Relaxed crystal structures

V4Si (I4/m), relaxed in r2SCAN:
{"group": "I4/m", "cell": {"a": 6.476, "c": 3.113}, "sites": [["V", "8h", 0.195, 0.3934, 0], ["Si", "2a", 0, 0, 0]]}

V4Si (R-3), relaxed in r2SCAN:
{"group": "R-3", "cell": {"a": 6.632, "c": 40.549}, "sites": [["Si", "3a", 0, 0, 0], ["Si", "3b", 0, 0, 0.5], ["Si", "6c", 0, 0, 0.1003], ["Si", "6c", 0, 0, 0.1992], ["Si", "6c", 0, 0, 0.2999], ["V", "6c", 0, 0, 0.4001], ["V", "18f", 0.3307, 0.4128, 0.0163], ["V", "18f", -0.0012, 0.2465, 0.0497], ["V", "18f", 0.6683, 0.0865, 0.084], ["V", "18f", 0.3366, 0.9196, 0.1169], ["V", "18f", -0.0007, 0.7474, 0.1499]]}

V4Si (P213), relaxed in r2SCAN:
{"group": "P2_13", "cell": {"a": 6.423}, "sites": [["Si", "4a", 0.6847, 0.6847, 0.6847], ["V", "4a", 0.0634, 0.0634, 0.0634], ["V", "12b", 0.1129, 0.2032, 0.4591]]}

V (P4132), no spin, relaxed in r2SCAN:
{"group": "P4_132", "cell": {"a": 6.493}, "sites": [["V", "8c", 0.0693, 0.0693, 0.0693], ["V", "12d", 0.125, 0.2057, 0.4557]]}

V4Si (Pmn21), relaxed in r2SCAN:
{"group": "Pmn2_1", "cell": {"a": 4.64, "b": 9.144, "c": 9.196}, "sites": [["V", "2a", 0, 0.751, 0], ["V", "2a", 0, 0.1467, 0.3937], ["V", "2a", 0, 0.3544, 0.6072], ["V", "2a", 0, 0.8791, 0.4691], ["V", "2a", 0, 0.6219, 0.5327], ["V", "2a", 0, 0.2187, 0.1229], ["V", "2a", 0, 0.2835, 0.8762], ["Si", "2a", 0, 0.8136, 0.7366], ["Si", "2a", 0, 0.6875, 0.2659], ["Si", "2a", 0, 0.4873, 0.0649], ["V", "2a", 0, 0.0115, 0.9305], ["V", "4b", 0.2516, 0.9297, 0.1795], ["V", "4b", 0.2498, 0.5668, 0.8186]]}

V4Si (Cmmm), relaxed in r2SCAN:
{"group": "Cmmm", "cell": {"a": 4.698, "b": 17.882, "c": 4.644}, "sites": [["Si", "4i", 0, 0.1261, 0], ["Si", "2c", 0.5, 0, 0.5], ["V", "8n", 0, 0.3658, 0.2565], ["V", "4g", 0.2455, 0, 0], ["V", "4j", 0, 0.0654, 0.5], ["V", "4j", 0, 0.2118, 0.5], ["V", "4e", 0.25, 0.25, 0]]}

V4Si (P-4m2), relaxed in r2SCAN:
{"group": "P-4m2", "cell": {"a": 4.698, "c": 23.4}, "sites": [["V", "2g", 0, 0.5, 0.9499], ["Si", "2g", 0, 0.5, 0.1526], ["Si", "2g", 0, 0.5, 0.3509], ["Si", "2g", 0, 0.5, 0.5497], ["Si", "2g", 0, 0.5, 0.7486], ["V", "1a", 0, 0, 0], ["V", "1d", 0, 0, 0.5], ["V", "2e", 0, 0, 0.1017], ["V", "2e", 0, 0, 0.2012], ["V", "2e", 0, 0, 0.3008], ["V", "2e", 0, 0, 0.4005], ["V", "4k", 0.2489, 0.5, 0.0525], ["V", "4k", 0.2528, 0.5, 0.2519], ["V", "4k", 0.2518, 0.5, 0.4502], ["V", "4k", 0.2525, 0.5, 0.6492], ["V", "4k", 0.2466, 0.5, 0.8489]]}

V4Si (R-3c), relaxed in r2SCAN:
{"group": "R-3c", "cell": {"a": 6.639, "c": 40.457}, "sites": [["V", "6b", 0, 0, 0], ["Si", "12c", 0, 0, 0.0996], ["Si", "12c", 0, 0, 0.2002], ["V", "36f", 0.3355, 0.4205, 0.0172], ["V", "36f", 0.0019, 0.2513, 0.0501], ["V", "18e", 0.2551, 0, 0.25]]}

V4Si (P42/m), relaxed in r2SCAN:
{"group": "P4_2/m", "cell": {"a": 10.479, "c": 4.694}, "sites": [["V", "2d", 0, 0.5, 0.5], ["Si", "4j", 0.9029, 0.7996, 0], ["Si", "4j", 0.6991, 0.4011, 0], ["V", "4j", 0.7505, -0.0046, 0], ["V", "4j", 0.1523, 0.8009, 0], ["V", "4j", 0.5484, 0.602, 0], ["V", "4j", 0.9496, 0.4011, 0], ["V", "4j", 0.3481, 0.2002, 0], ["V", "2e", 0, 0, 0.25], ["V", "8k", 0.6001, 0.1996, 0.2468]]}

V4Si (R32), relaxed in r2SCAN:
{"group": "R32", "cell": {"a": 6.639, "c": 40.47}, "sites": [["V", "6c", 0, 0, 0.0503], ["Si", "6c", 0, 0, 0.1504], ["Si", "6c", 0, 0, 0.2496], ["Si", "6c", 0, 0, 0.3506], ["Si", "6c", 0, 0, 0.4507], ["V", "9d", 0.2519, 0, 0], ["V", "9e", 0.75, 0, 0.5], ["V", "18f", 0.336, 0.4166, 0.767], ["V", "18f", -0.0004, 0.2544, 0.8], ["V", "18f", 0.6705, 0.582, 0.734], ["V", "18f", -0.0013, 0.7513, 0.6995]]}

V4Si (C2/c), relaxed in r2SCAN:
{"group": "C2/c", "cell": {"a": 19.952, "b": 6.632, "c": 8.094, "beta": 105.94}, "sites": [["V", "4a", 0, 0, 0], ["Si", "8f", 0.1013, 0.5003, 0.405], ["Si", "8f", 0.2011, -0.0007, 0.8005], ["V", "8f", 0.1259, 0.1239, -0.0014], ["V", "8f", 0.2254, 0.6262, 0.3995], ["V", "8f", 0.3245, 0.1254, 0.7951], ["V", "8f", 0.4235, 0.6269, 0.1992], ["V", "8f", 0.5251, 0.1207, 0.6031], ["V", "4e", 0, 0.7454, 0.25], ["V", "8f", 0.1006, 0.7494, 0.1554], ["V", "8f", 0.1995, 0.2484, 0.5492]]}
